Relaxed structures: P42/mnm Ti2N(110) on P-3m1 La2O3(01-11)

4 cells of Ti2N(110) on 3 of La2O3(01-11), with [1-1-2] along [10-1-1]; the film is strained by −0.2% and −2.7% in the plane and +1.0% along its normal. The learned potential PET-MAD placed the film on the substrate, for up to three pairs of terminations. DFT then relaxed up to 6 Å on each side of the interface, with the rest of the substrate held and the rest of the film rigid, and the same atoms of each slab alone.

The interface (42 La, 32 N, 63 O and 64 Ti atoms), relaxed in r2SCAN+rVV10:
201
Lattice="5.8861 6.9629 0 -5.8861 6.9629 0 0 0 48" pbc="T T F"
O -1.964 5.966 7.259
O 1.96 5.966 7.259
O -0.002 12.929 7.259
La -3.929 4.836 7.845
La -0.005 4.836 7.845
La 3.919 4.836 7.845
O -1.957 2.831 8.269
O 1.967 2.831 8.269
O 0.005 9.794 8.269
La -0.002 1.047 8.404
La -1.964 8.01 8.404
La 1.96 8.01 8.404
O -3.924 6.905 9.05
O 0 6.905 9.05
O 3.924 6.905 9.05
O 0.001 4.345 10.118
O -1.961 11.308 10.118
O 1.963 11.308 10.118
La -1.963 3.181 10.74
La 1.962 3.182 10.74
La -0.001 10.145 10.74
O -0.001 1.306 10.949
O -1.963 8.269 10.949
O 1.961 8.269 10.949
La -3.924 6.434 11.331
La 0 6.434 11.331
La 3.925 6.434 11.331
O -1.96 5.313 11.973
O 1.964 5.313 11.973
O 0.002 12.276 11.973
O -1.962 2.653 13.067
O 1.962 2.653 13.067
O 0 9.616 13.067
La 0 1.525 13.735
La -1.962 8.488 13.735
La 1.962 8.488 13.735
O -3.924 6.634 13.996
O 0 6.634 13.996
O 3.924 6.635 13.996
La -1.962 4.781 14.257
La 1.962 4.781 14.257
La 0 11.744 14.257
O 0 3.653 14.924
O -1.962 10.616 14.924
O 1.962 10.616 14.924
O 0 0.994 16.033
O -1.962 7.957 16.033
O 1.962 7.957 16.033
La -3.924 6.83 16.701
La 0 6.83 16.701
La 3.924 6.83 16.701
O -1.962 4.976 16.962
O 1.962 4.976 16.962
O 0 11.939 16.962
La 0 3.122 17.223
La -1.962 10.085 17.223
La 1.962 10.085 17.223
O -3.924 8.957 17.891
O 0 8.957 17.891
O 3.924 8.957 17.891
O -3.924 6.298 18.999
O 0 6.298 18.999
O 3.924 6.298 18.999
La -1.962 5.171 19.667
La 1.962 5.171 19.667
La 0 12.134 19.667
O 0 3.317 19.928
O -1.962 10.28 19.928
O 1.962 10.28 19.928
La -3.924 8.426 20.189
La 0 8.426 20.189
La 3.924 8.426 20.189
O 0 0.336 20.857
O -1.962 7.299 20.857
O 1.962 7.299 20.857
O -1.962 4.707 22.006
O 1.928 4.675 21.994
O 0.033 11.637 21.993
La -1.962 10.471 22.625
La -0.011 3.543 22.669
La 1.971 10.505 22.668
O -3.981 8.626 22.802
O 0.055 8.626 22.8
O 3.923 8.595 22.822
La 1.984 6.821 23.137
La -1.963 6.867 23.108
La -0.023 13.784 23.136
O 3.924 5.598 23.782
O -3.89 5.788 23.973
O -0.037 5.79 23.975
O -1.964 9.645 24.85
O -0.03 2.937 24.921
O 1.99 9.9 24.922
La 0.081 8.749 25.693
La -4.007 8.752 25.691
La 3.923 8.79 25.808
O 2.181 6.897 26.027
O 5.669 6.897 26.03
La 3.923 4.992 26.054
La -3.958 5.057 26.197
La 0.028 5.059 26.2
O -1.971 6.85 26.651
O 1.971 3.796 26.822
O -0.011 10.757 26.825
O -1.966 3.746 27.161
Ti 2.15 7.136 28.022
Ti 5.689 7.137 28.023
Ti -3.241 7.189 28.282
Ti -0.689 7.194 28.283
Ti 2.427 3.479 28.71
Ti -0.474 10.441 28.711
Ti -0.612 3.414 28.774
Ti 2.564 10.377 28.773
Ti 3.92 5.614 30
N 0.961 3.527 30.068
Ti 0.951 5.604 30.111
N 2.433 6.997 30.113
N 5.405 6.997 30.114
N -1.967 10.507 30.097
N 0.992 10.49 30.068
Ti 1.001 12.567 30.112
Ti 0.982 1.468 30.234
N -1.967 3.514 30.192
Ti 0.971 8.43 30.234
Ti 3.919 8.382 30.168
Ti -1.967 5.603 30.286
N -3.427 7.015 30.279
N -0.506 7.015 30.279
Ti -1.967 8.458 30.305
Ti -0.485 3.51 31.589
Ti 2.452 3.584 31.571
Ti -0.5 10.546 31.572
Ti 2.437 10.473 31.588
Ti 2.455 6.941 32.224
Ti 5.384 6.941 32.224
Ti -3.445 6.965 32.283
Ti -0.488 6.965 32.283
Ti 0.976 2.084 33.666
N -0.495 3.501 33.666
N 2.448 3.501 33.666
Ti -1.967 4.918 33.666
Ti 0.976 4.918 33.666
Ti 3.919 4.919 33.666
N -4.91 6.983 33.666
N -1.967 6.983 33.666
N 0.976 6.983 33.666
N 3.919 6.983 33.666
Ti -1.967 9.047 33.666
Ti 0.976 9.047 33.666
Ti 3.919 9.047 33.666
N -0.495 10.464 33.666
N 2.448 10.464 33.666
Ti 0.976 11.881 33.666
Ti -3.438 6.983 35.103
Ti -0.495 6.983 35.103
Ti 2.448 6.983 35.103
Ti 5.391 6.983 35.103
Ti -0.495 3.501 35.752
Ti 2.448 3.501 35.752
Ti -0.495 10.464 35.752
Ti 2.448 10.464 35.752
Ti 0.975 1.434 37.154
N -1.967 3.497 37.159
N 0.976 3.497 37.159
Ti -1.967 5.561 37.156
Ti 0.976 5.561 37.156
Ti 3.919 5.561 37.156
N -3.439 6.98 37.178
N -0.496 6.98 37.178
N 2.447 6.98 37.178
N 5.39 6.98 37.178
Ti -1.968 8.397 37.154
Ti 0.975 8.397 37.154
Ti 3.919 8.397 37.154
N -1.967 10.46 37.159
N 0.976 10.459 37.159
Ti 0.976 12.524 37.156
Ti -0.495 3.497 38.596
Ti 2.448 3.497 38.596
Ti -0.495 10.46 38.596
Ti 2.448 10.46 38.596
Ti -3.438 6.98 39.267
Ti -0.495 6.98 39.267
Ti 2.448 6.981 39.267
Ti 5.391 6.981 39.267
Ti 0.976 2.075 40.548
Ti -1.968 4.918 40.549
Ti 0.975 4.918 40.549
Ti 3.918 4.918 40.549
Ti -1.967 9.038 40.548
Ti 0.976 9.038 40.548
Ti 3.919 9.038 40.548
Ti 0.975 11.881 40.549
N -4.911 6.977 40.569
N -1.968 6.977 40.569
N 0.975 6.977 40.569
N 3.918 6.977 40.569
N -0.498 3.497 40.769
N 2.445 3.497 40.769
N -0.498 10.46 40.769
N 2.445 10.46 40.769

The strained slab of P42/mnm Ti2N(110) alone (32 N and 64 Ti atoms), relaxed in r2SCAN+rVV10:
96
Lattice="5.8861 6.9629 0 -5.8861 6.9629 0 0 0 25.6" pbc="T T F"
Ti -3.44 6.969 6.557
Ti -0.497 6.969 6.557
Ti 2.446 6.969 6.557
Ti 5.389 6.969 6.557
Ti -0.497 3.488 7.056
Ti 2.446 3.488 7.056
Ti -0.497 10.45 7.056
Ti 2.446 10.45 7.056
N -1.969 3.488 8.386
N 0.974 3.488 8.386
N -1.969 10.451 8.386
N 0.974 10.451 8.386
Ti 0.974 1.43 8.471
Ti -1.969 5.546 8.471
Ti 0.975 5.546 8.471
Ti 3.918 5.546 8.471
N -3.44 6.969 8.547
N -0.497 6.969 8.547
N 2.446 6.969 8.547
N 5.389 6.969 8.547
Ti -1.969 8.393 8.471
Ti 0.975 8.393 8.471
Ti 3.917 8.393 8.471
Ti 0.975 12.509 8.471
Ti -0.497 3.488 9.877
Ti 2.446 3.488 9.877
Ti -0.497 10.451 9.877
Ti 2.446 10.451 9.877
Ti -3.44 6.969 10.563
Ti -0.497 6.969 10.563
Ti 2.446 6.969 10.563
Ti 5.389 6.969 10.563
Ti 0.975 2.07 11.97
N -0.497 3.487 11.971
N 2.446 3.487 11.971
Ti -1.968 4.905 11.971
Ti 0.975 4.905 11.971
Ti 3.918 4.905 11.971
N -4.912 6.969 11.971
N -1.968 6.969 11.971
N 0.975 6.969 11.971
N 3.918 6.969 11.971
Ti -1.968 9.033 11.97
Ti 0.975 9.033 11.97
Ti 3.918 9.033 11.97
N -0.497 10.45 11.971
N 2.446 10.45 11.971
Ti 0.975 11.868 11.971
Ti -3.44 6.969 13.407
Ti -0.497 6.969 13.407
Ti 2.446 6.969 13.407
Ti 5.389 6.969 13.407
Ti -0.497 3.488 14.056
Ti 2.446 3.488 14.056
Ti -0.497 10.451 14.056
Ti 2.446 10.451 14.056
Ti 0.974 1.421 15.458
N -1.968 3.483 15.463
N 0.975 3.483 15.463
Ti -1.969 5.547 15.46
Ti 0.974 5.547 15.46
Ti 3.917 5.547 15.46
N -3.441 6.966 15.482
N -0.498 6.966 15.482
N 2.445 6.966 15.482
N 5.388 6.966 15.482
Ti -1.969 8.384 15.458
Ti 0.974 8.384 15.458
Ti 3.917 8.384 15.458
N -1.968 10.446 15.463
N 0.975 10.446 15.463
Ti 0.974 12.51 15.46
Ti -0.497 3.483 16.9
Ti 2.446 3.483 16.9
Ti -0.497 10.446 16.9
Ti 2.446 10.446 16.9
Ti -3.44 6.967 17.571
Ti -0.497 6.967 17.571
Ti 2.446 6.967 17.571
Ti 5.389 6.967 17.571
Ti 0.975 2.061 18.852
Ti -1.969 4.904 18.853
Ti 0.974 4.904 18.853
Ti 3.917 4.904 18.853
N -4.913 6.964 18.873
N -1.97 6.964 18.873
N 0.973 6.964 18.873
N 3.916 6.964 18.873
Ti -1.968 9.024 18.852
Ti 0.975 9.024 18.852
Ti 3.918 9.024 18.852
Ti 0.974 11.867 18.853
N -0.5 3.483 19.074
N 2.443 3.483 19.074
N -0.5 10.447 19.074
N 2.444 10.447 19.074

The interface (42 La, 32 N, 63 O and 64 Ti atoms), relaxed in r2SCAN+rVV10:
201
Lattice="5.8861 6.9629 0 -5.8861 6.9629 0 0 0 48" pbc="T T F"
O -1.964 5.966 6.718
O 1.96 5.966 6.718
O -0.002 12.929 6.718
La -3.929 4.836 7.303
La -0.005 4.836 7.303
La 3.919 4.836 7.303
O -1.957 2.831 7.728
O 1.967 2.831 7.728
O 0.005 9.794 7.728
La -0.002 1.047 7.862
La -1.964 8.01 7.862
La 1.96 8.01 7.862
O -3.924 6.905 8.508
O 0 6.905 8.508
O 3.924 6.905 8.508
O 0.001 4.345 9.576
O -1.961 11.308 9.576
O 1.963 11.308 9.576
La -1.963 3.181 10.199
La 1.962 3.182 10.199
La -0.001 10.145 10.199
O -0.001 1.306 10.408
O -1.963 8.269 10.408
O 1.961 8.269 10.408
La -3.924 6.434 10.79
La 0 6.434 10.79
La 3.925 6.434 10.79
O -1.96 5.313 11.432
O 1.964 5.313 11.432
O 0.002 12.276 11.432
O -1.962 2.653 12.526
O 1.962 2.653 12.526
O 0 9.616 12.526
La 0 1.525 13.193
La -1.962 8.488 13.193
La 1.962 8.488 13.193
O -3.924 6.634 13.455
O 0 6.634 13.455
O 3.924 6.635 13.455
La -1.962 4.781 13.716
La 1.962 4.781 13.716
La 0 11.744 13.716
O 0 3.653 14.383
O -1.962 10.616 14.383
O 1.962 10.616 14.383
O 0 0.994 15.492
O -1.962 7.957 15.492
O 1.962 7.957 15.492
La -3.924 6.83 16.16
La 0 6.83 16.16
La 3.924 6.83 16.16
O -1.962 4.976 16.421
O 1.962 4.976 16.421
O 0 11.939 16.421
La 0 3.122 16.682
La -1.962 10.085 16.682
La 1.962 10.085 16.682
O -3.924 8.957 17.349
O 0 8.957 17.349
O 3.924 8.957 17.349
O -3.924 6.298 18.458
O 0 6.298 18.458
O 3.924 6.298 18.458
La -1.962 5.171 19.126
La 1.962 5.171 19.126
La 0 12.134 19.126
O 0 3.317 19.387
O -1.962 10.28 19.387
O 1.962 10.28 19.387
La -3.924 8.426 19.648
La 0 8.426 19.648
La 3.924 8.426 19.648
O 0 0.336 20.316
O -1.962 7.299 20.316
O 1.962 7.299 20.316
O -1.956 4.584 21.414
O 1.962 4.576 21.419
O -0.005 11.547 21.415
La -0.008 3.479 22.146
La -1.954 10.442 22.146
La 1.962 10.438 22.127
O -3.924 8.644 22.542
O 0.001 8.607 22.479
O 3.924 8.607 22.479
La -1.952 6.74 22.626
La 1.962 6.737 22.622
La -0.01 13.703 22.626
O -3.924 5.582 23.25
O 0.002 5.578 23.278
O 3.923 5.579 23.278
O -0.08 3.051 24.523
O -1.882 10.014 24.523
O 1.962 10.002 24.474
O -1.983 6.924 25.082
O 1.962 6.957 25.08
La -3.924 8.866 25.123
O 0.022 13.886 25.082
La 0.033 8.829 25.16
La 3.891 8.829 25.159
La -3.924 5.292 25.54
La -0.006 5.255 25.576
La 3.931 5.255 25.576
O 1.962 4.024 26.212
O -2.187 3.853 26.573
O 0.225 10.817 26.572
Ti 1.963 3.602 28.079
Ti 1.964 10.412 28.099
Ti -1.055 3.504 28.158
Ti -0.905 10.468 28.158
Ti -2.444 8.315 29.349
Ti 0.484 1.352 29.35
N -3.923 6.94 29.385
N -0.984 6.929 29.399
N 1.964 6.924 29.428
N 4.911 6.929 29.399
N 0.486 3.435 29.478
N -2.469 3.453 29.482
Ti 0.487 5.545 29.519
Ti 3.44 5.545 29.519
Ti 0.5 8.302 29.451
Ti 3.427 8.302 29.451
N -2.445 10.397 29.478
N 0.51 10.416 29.482
Ti -2.458 5.578 29.591
Ti 0.499 12.541 29.591
Ti -0.978 3.419 30.902
Ti 1.964 3.41 30.872
Ti -0.982 10.381 30.902
Ti 1.963 10.388 30.894
Ti -3.923 7.048 31.554
Ti -0.987 7.018 31.561
Ti 1.963 6.99 31.577
Ti 4.914 7.017 31.561
Ti -2.452 4.908 32.941
Ti 0.495 4.903 32.945
Ti 3.432 4.903 32.945
Ti 0.492 11.871 32.941
Ti 0.493 2.085 33.012
N -0.983 3.501 32.98
N 1.963 3.5 32.974
N -5.391 6.984 32.984
N -2.454 6.984 32.984
N 0.489 6.974 32.983
N 3.438 6.974 32.983
Ti -2.452 9.048 33.012
Ti 0.493 9.041 32.998
Ti 3.434 9.041 32.998
N -0.977 10.464 32.98
N 1.963 10.465 32.977
Ti -3.923 6.98 34.411
Ti -0.979 6.98 34.411
Ti 1.964 6.981 34.411
Ti 4.907 6.981 34.411
Ti -0.98 3.499 35.059
Ti 1.963 3.499 35.059
Ti -0.98 10.462 35.059
Ti 1.963 10.462 35.059
Ti 0.492 1.427 36.476
N -2.451 3.494 36.474
N 0.492 3.494 36.474
Ti -2.451 5.563 36.475
Ti 0.492 5.563 36.475
Ti 3.435 5.564 36.475
N -3.923 6.978 36.483
N -0.98 6.978 36.483
N 1.963 6.978 36.483
N 4.906 6.978 36.483
Ti -2.451 8.39 36.476
Ti 0.492 8.39 36.476
Ti 3.435 8.39 36.476
N -2.451 10.457 36.474
N 0.492 10.457 36.474
Ti 0.492 12.526 36.475
Ti -0.98 3.496 37.896
Ti 1.963 3.496 37.896
Ti -0.98 10.459 37.896
Ti 1.963 10.459 37.896
Ti -3.923 6.975 38.565
Ti -0.98 6.975 38.565
Ti 1.963 6.975 38.565
Ti 4.906 6.975 38.565
Ti 0.492 2.102 39.944
Ti -2.451 4.88 39.94
Ti 0.493 4.88 39.94
Ti 3.436 4.88 39.94
Ti -2.451 9.065 39.944
Ti 0.492 9.065 39.944
Ti 3.435 9.065 39.944
Ti 0.493 11.843 39.94
N -0.98 3.488 40.039
N 1.963 3.488 40.039
N -5.395 6.973 40.008
N -2.451 6.973 40.008
N 0.492 6.973 40.008
N 3.435 6.973 40.008
N -0.98 10.451 40.039
N 1.963 10.451 40.039
Ti -3.923 6.965 41.334
Ti -0.98 6.965 41.334
Ti 1.963 6.965 41.334
Ti 4.907 6.965 41.334

The strained slab of P42/mnm Ti2N(110) alone (32 N and 64 Ti atoms), relaxed in r2SCAN+rVV10:
96
Lattice="5.8861 6.9629 0 -5.8861 6.9629 0 0 0 26.88" pbc="T T F"
Ti -0.979 3.558 6.885
Ti 1.964 3.557 6.885
Ti -0.979 10.521 6.885
Ti 1.964 10.521 6.885
N -3.922 7.04 8.115
N -0.979 7.04 8.115
N 1.964 7.04 8.115
N 4.907 7.04 8.115
Ti 0.493 1.455 8.18
N -2.45 3.559 8.199
N 0.493 3.559 8.198
Ti -2.45 5.661 8.177
Ti 0.493 5.661 8.177
Ti 3.436 5.661 8.177
Ti -2.45 8.418 8.18
Ti 0.493 8.418 8.181
Ti 3.436 8.418 8.18
N -2.45 10.522 8.199
N 0.493 10.522 8.198
Ti 0.493 12.624 8.177
Ti -0.979 3.56 9.613
Ti 1.964 3.56 9.613
Ti -0.979 10.523 9.613
Ti 1.964 10.523 9.613
Ti -3.922 7.038 10.271
Ti -0.979 7.038 10.271
Ti 1.964 7.038 10.271
Ti 4.908 7.038 10.271
Ti 0.493 2.142 11.689
N -0.979 3.558 11.69
N 1.964 3.558 11.69
Ti -2.45 4.973 11.691
Ti 0.493 4.973 11.691
Ti 3.436 4.973 11.691
N -5.393 7.039 11.692
N -2.45 7.039 11.692
N 0.493 7.039 11.692
N 3.436 7.039 11.692
Ti -2.45 9.105 11.689
Ti 0.493 9.105 11.689
Ti 3.436 9.105 11.689
N -0.979 10.521 11.69
N 1.964 10.521 11.69
Ti 0.493 11.936 11.691
Ti -3.922 7.04 13.119
Ti -0.978 7.04 13.119
Ti 1.964 7.04 13.119
Ti 4.908 7.04 13.119
Ti -0.979 3.558 13.768
Ti 1.964 3.558 13.768
Ti -0.979 10.521 13.768
Ti 1.964 10.521 13.768
Ti 0.493 1.486 15.185
N -2.45 3.553 15.182
N 0.493 3.553 15.182
Ti -2.45 5.623 15.184
Ti 0.493 5.623 15.184
Ti 3.436 5.623 15.184
N -3.922 7.037 15.191
N -0.979 7.037 15.191
N 1.964 7.037 15.191
N 4.907 7.037 15.191
Ti -2.45 8.449 15.185
Ti 0.493 8.449 15.185
Ti 3.436 8.449 15.185
N -2.45 10.516 15.182
N 0.493 10.516 15.182
Ti 0.493 12.586 15.184
Ti -0.979 3.555 16.605
Ti 1.964 3.555 16.605
Ti -0.979 10.518 16.605
Ti 1.964 10.518 16.605
Ti -3.922 7.034 17.274
Ti -0.979 7.034 17.274
Ti 1.964 7.034 17.274
Ti 4.907 7.034 17.274
Ti -2.45 4.939 18.649
Ti 0.494 4.939 18.649
Ti 3.437 4.939 18.649
Ti 0.494 11.902 18.649
Ti 0.493 2.161 18.653
N -0.979 3.547 18.747
N 1.964 3.547 18.747
N -5.394 7.033 18.716
N -2.45 7.033 18.716
N 0.493 7.033 18.716
N 3.436 7.033 18.716
Ti -2.45 9.124 18.653
Ti 0.493 9.124 18.653
Ti 3.436 9.124 18.653
N -0.979 10.51 18.747
N 1.964 10.51 18.747
Ti -3.922 7.024 20.043
Ti -0.979 7.024 20.043
Ti 1.964 7.024 20.043
Ti 4.907 7.024 20.043

The interface (42 La, 32 N, 63 O and 64 Ti atoms), relaxed in r2SCAN+rVV10:
201
Lattice="5.8861 6.9629 0 -5.8861 6.9629 0 0 0 48" pbc="T T F"
O -1.964 5.966 7.153
O 1.96 5.966 7.153
O -0.002 12.929 7.153
La -3.929 4.836 7.738
La -0.005 4.836 7.738
La 3.919 4.836 7.738
O -1.957 2.831 8.163
O 1.967 2.831 8.163
O 0.005 9.794 8.163
La -0.002 1.047 8.297
La -1.964 8.01 8.297
La 1.96 8.01 8.297
O -3.924 6.905 8.943
O 0 6.905 8.943
O 3.924 6.905 8.943
O 0.001 4.345 10.011
O -1.961 11.308 10.011
O 1.963 11.308 10.011
La -1.963 3.181 10.634
La 1.962 3.182 10.634
La -0.001 10.145 10.634
O -0.001 1.306 10.842
O -1.963 8.269 10.842
O 1.961 8.269 10.842
La -3.924 6.434 11.224
La 0 6.434 11.224
La 3.925 6.434 11.224
O -1.96 5.313 11.866
O 1.964 5.313 11.866
O 0.002 12.276 11.866
O -1.962 2.653 12.961
O 1.962 2.653 12.961
O 0 9.616 12.961
La 0 1.525 13.628
La -1.962 8.488 13.628
La 1.962 8.488 13.628
O -3.924 6.634 13.889
O 0 6.634 13.889
O 3.924 6.635 13.889
La -1.962 4.781 14.15
La 1.962 4.781 14.15
La 0 11.744 14.15
O 0 3.653 14.818
O -1.962 10.616 14.818
O 1.962 10.616 14.818
O 0 0.994 15.927
O -1.962 7.957 15.927
O 1.962 7.957 15.927
La -3.924 6.83 16.594
La 0 6.83 16.594
La 3.924 6.83 16.594
O -1.962 4.976 16.855
O 1.962 4.976 16.855
O 0 11.939 16.855
La 0 3.122 17.117
La -1.962 10.085 17.117
La 1.962 10.085 17.117
O -3.924 8.957 17.784
O 0 8.957 17.784
O 3.924 8.957 17.784
O -3.924 6.298 18.893
O 0 6.298 18.893
O 3.924 6.298 18.893
La -1.962 5.171 19.56
La 1.962 5.171 19.56
La 0 12.134 19.56
O 0 3.317 19.822
O -1.962 10.28 19.822
O 1.962 10.28 19.822
La -3.924 8.426 20.083
La 0 8.426 20.083
La 3.924 8.426 20.083
O 0 0.336 20.75
O -1.962 7.299 20.75
O 1.962 7.299 20.75
O -1.961 4.658 21.895
O 1.988 4.667 21.867
O -0.023 11.63 21.867
La 0.017 3.539 22.541
La 1.947 10.501 22.544
La -1.96 10.479 22.574
O 3.926 8.591 22.732
O -3.976 8.632 22.79
O 0.055 8.635 22.79
La 2.005 6.799 23.009
La -0.038 13.761 23.01
La -1.962 6.776 23.09
O -3.991 5.693 23.757
O 0.071 5.696 23.753
O 3.926 5.669 23.821
O -0.021 2.951 24.794
O -1.96 9.776 24.765
O 1.991 9.91 24.797
La -3.943 8.761 25.484
La 0.023 8.76 25.483
La 3.929 8.801 25.549
O -1.96 6.842 25.616
La -3.915 5.127 26.059
La -0.004 5.128 26.053
O 2.129 7.068 26.101
O 5.736 7.069 26.098
La 3.928 5.122 26.172
O 1.994 3.808 26.52
O -0.027 10.768 26.515
O -1.953 3.789 26.84
Ti -0.338 0.413 28.145
Ti 2.327 7.376 28.147
N 1.012 1.877 28.285
N 3.939 8.606 28.288
N 0.981 8.844 28.286
N -1.946 8.912 28.298
Ti 2.404 3.327 28.433
Ti -0.413 10.291 28.431
Ti -0.587 3.269 28.493
N -3.423 5.387 28.539
N -0.467 5.386 28.537
N 2.497 5.41 28.533
Ti 2.582 10.232 28.496
N -0.5 12.374 28.531
Ti -3.376 7.454 28.607
Ti -0.516 7.455 28.609
Ti 1.008 5.389 29.821
Ti 3.941 5.399 29.802
Ti 0.987 12.352 29.819
Ti -1.945 5.349 29.873
Ti 3.941 8.712 30.444
Ti 0.981 1.842 30.482
Ti 1.014 8.805 30.483
Ti -1.946 8.872 30.496
N -0.484 1.849 31.909
Ti -0.467 3.914 31.926
Ti 2.474 3.929 31.937
N -1.945 5.334 31.948
N 0.997 5.341 31.932
N 3.941 5.333 31.931
Ti -3.418 6.762 31.936
Ti -0.473 6.762 31.937
N -3.425 8.83 31.916
N -0.466 8.83 31.916
N 2.48 8.811 31.909
Ti -0.477 10.892 31.937
Ti 2.463 10.877 31.926
N 0.999 12.304 31.931
Ti 2.479 6.758 31.988
Ti 5.403 6.758 31.988
Ti 0.998 1.859 33.359
Ti -1.945 8.821 33.359
Ti 0.998 8.822 33.359
Ti 3.941 8.822 33.359
Ti -1.945 5.34 34.008
Ti 0.998 5.34 34.008
Ti 3.941 5.34 34.008
Ti 0.998 12.303 34.008
N 0.998 1.858 35.444
Ti -0.474 3.276 35.444
Ti 2.469 3.276 35.444
N -3.417 5.34 35.444
N -0.474 5.34 35.444
N 2.469 5.34 35.444
Ti -3.417 7.404 35.444
Ti -0.474 7.404 35.444
Ti 2.469 7.404 35.444
Ti 5.412 7.404 35.444
N -1.945 8.821 35.444
N 0.998 8.821 35.444
N 3.941 8.821 35.444
Ti -0.474 10.239 35.444
Ti 2.469 10.239 35.444
N -0.474 12.303 35.444
Ti -1.946 5.34 36.844
Ti 0.997 5.34 36.844
Ti 3.941 5.34 36.844
Ti 0.997 12.303 36.844
Ti 0.997 1.861 37.532
Ti -1.946 8.824 37.532
Ti 0.997 8.824 37.532
Ti 3.94 8.824 37.532
Ti -0.473 3.921 38.904
Ti 2.47 3.921 38.904
N -1.946 5.339 38.879
N 0.997 5.339 38.879
N 3.94 5.339 38.879
Ti -3.417 6.756 38.898
Ti -0.474 6.756 38.898
Ti 2.469 6.756 38.898
Ti 5.412 6.756 38.898
Ti -0.473 10.884 38.904
Ti 2.47 10.884 38.904
N 0.997 12.302 38.879
N -0.474 1.856 39.024
N -3.417 8.819 39.024
N -0.474 8.819 39.024
N 2.469 8.819 39.024
Ti 0.998 1.853 40.373
Ti -1.946 8.816 40.373
Ti 0.997 8.816 40.373
Ti 3.941 8.816 40.373
Ti -1.95 5.34 40.888
Ti 0.994 5.34 40.888
Ti 3.937 5.34 40.888
Ti 0.994 12.303 40.888

The strained slab of P42/mnm Ti2N(110) alone (32 N and 64 Ti atoms), relaxed in r2SCAN+rVV10:
96
Lattice="5.8861 6.9629 0 -5.8861 6.9629 0 0 0 25.6" pbc="T T F"
N 1.009 1.9 6.476
N -1.934 8.863 6.476
N 1.009 8.863 6.476
N 3.952 8.863 6.476
Ti -0.462 3.323 6.698
Ti 2.481 3.323 6.698
N -3.405 5.382 6.694
N -0.462 5.382 6.694
N 2.481 5.382 6.694
Ti -3.405 7.442 6.7
Ti -0.462 7.442 6.7
Ti 2.481 7.442 6.7
Ti 5.424 7.442 6.7
Ti -0.462 10.286 6.698
Ti 2.481 10.286 6.698
N -0.462 12.345 6.694
Ti -1.934 5.382 8.01
Ti 1.009 5.382 8.01
Ti 3.953 5.382 8.01
Ti 1.01 12.345 8.01
Ti 1.01 1.904 8.679
Ti -1.934 8.867 8.679
Ti 1.01 8.867 8.679
Ti 3.953 8.867 8.679
N -0.462 1.903 10.11
Ti -0.462 3.964 10.116
Ti 2.481 3.964 10.116
N -1.933 5.384 10.125
N 1.01 5.385 10.125
N 3.953 5.385 10.125
Ti -3.405 6.805 10.113
Ti -0.462 6.805 10.113
Ti 2.481 6.805 10.113
Ti 5.424 6.805 10.113
N -3.405 8.866 10.11
N -0.462 8.866 10.11
N 2.481 8.866 10.11
Ti -0.462 10.927 10.116
Ti 2.481 10.927 10.116
N 1.01 12.347 10.125
Ti 1.01 1.903 11.547
Ti -1.933 8.866 11.547
Ti 1.01 8.866 11.547
Ti 3.953 8.866 11.547
Ti -1.934 5.385 12.196
Ti 1.01 5.385 12.196
Ti 3.953 5.385 12.196
Ti 1.01 12.347 12.196
N 1.009 1.903 13.633
Ti -0.462 3.32 13.633
Ti 2.481 3.321 13.633
N -3.405 5.385 13.633
N -0.462 5.385 13.633
N 2.481 5.385 13.633
Ti -3.405 7.449 13.632
Ti -0.462 7.449 13.632
Ti 2.481 7.449 13.632
Ti 5.424 7.449 13.632
N -1.934 8.866 13.633
N 1.009 8.866 13.633
N 3.952 8.866 13.633
Ti -0.462 10.284 13.633
Ti 2.481 10.284 13.633
N -0.462 12.348 13.633
Ti -1.934 5.385 15.033
Ti 1.009 5.385 15.033
Ti 3.952 5.385 15.033
Ti 1.009 12.348 15.033
Ti 1.009 1.906 15.72
Ti -1.934 8.868 15.72
Ti 1.009 8.868 15.72
Ti 3.952 8.868 15.72
Ti -0.462 3.966 17.092
Ti 2.481 3.966 17.092
N -1.935 5.384 17.067
N 1.009 5.384 17.067
N 3.952 5.384 17.067
Ti -3.406 6.801 17.086
Ti -0.462 6.801 17.086
Ti 2.481 6.801 17.086
Ti 5.424 6.801 17.086
Ti -0.462 10.929 17.092
Ti 2.481 10.929 17.092
N 1.009 12.347 17.067
N -0.463 1.901 17.212
N -3.406 8.863 17.212
N -0.463 8.864 17.212
N 2.48 8.864 17.212
Ti 1.009 1.897 18.561
Ti -1.934 8.861 18.561
Ti 1.009 8.86 18.561
Ti 3.952 8.861 18.561
Ti -1.938 5.384 19.076
Ti 1.005 5.384 19.076
Ti 3.948 5.384 19.076
Ti 1.005 12.347 19.076
